Relaxed point defects in Er6Mg23 (Fm-3m)

Each is one defect in a periodic cell, named by the atoms that it adds and removes. Nearby atoms may have rearranged, and its site needn't be the most stable one. Unless it was free, the lattice is the bulk crystal's, which may come from another functional.

One interstitial H atom (Er6HMg23), relaxed in r2SCAN with the lattice free:
30
Lattice="7.0535 0 -7.0535 -7.0535 -7.0535 0 -0.017 7.0705 -7.0705" pbc="T T T"
Mg 2.354 2.39 -11.757
Mg 4.66 4.696 -11.757
Er 0.011 -0.015 -11.497
Mg 4.65 2.4 -9.461
Mg 2.354 4.696 -9.451
Mg -1.713 -1.666 -8.77
Mg 1.679 -1.683 -8.788
Mg -1.706 1.702 -8.763
Mg 1.662 1.709 -8.77
Er -0.021 -4.319 -7.078
Mg 3.513 -3.517 -7.067
Mg 0.006 -0.01 -7.051
Er 4.315 0.017 -7.078
Mg 3.52 3.529 -7.072
Er -4.44 -0.015 -7.045
Er 0.011 4.436 -7.045
H -5.933 -1.125 -5.936
Mg -1.731 -1.683 -5.378
Mg 1.691 -1.695 -5.366
Mg -1.713 1.709 -5.395
Mg 1.679 1.727 -5.378
Mg -2.379 -4.679 -4.684
Mg -4.672 -2.386 -4.675
Mg -0.01 -3.517 -3.544
Mg -3.533 0.011 -3.537
Mg 3.513 0.006 -3.544
Mg -0.015 3.529 -3.537
Er -0.021 0.017 -2.742
Mg -4.681 -4.679 -2.382
Mg -2.379 -2.377 -2.382
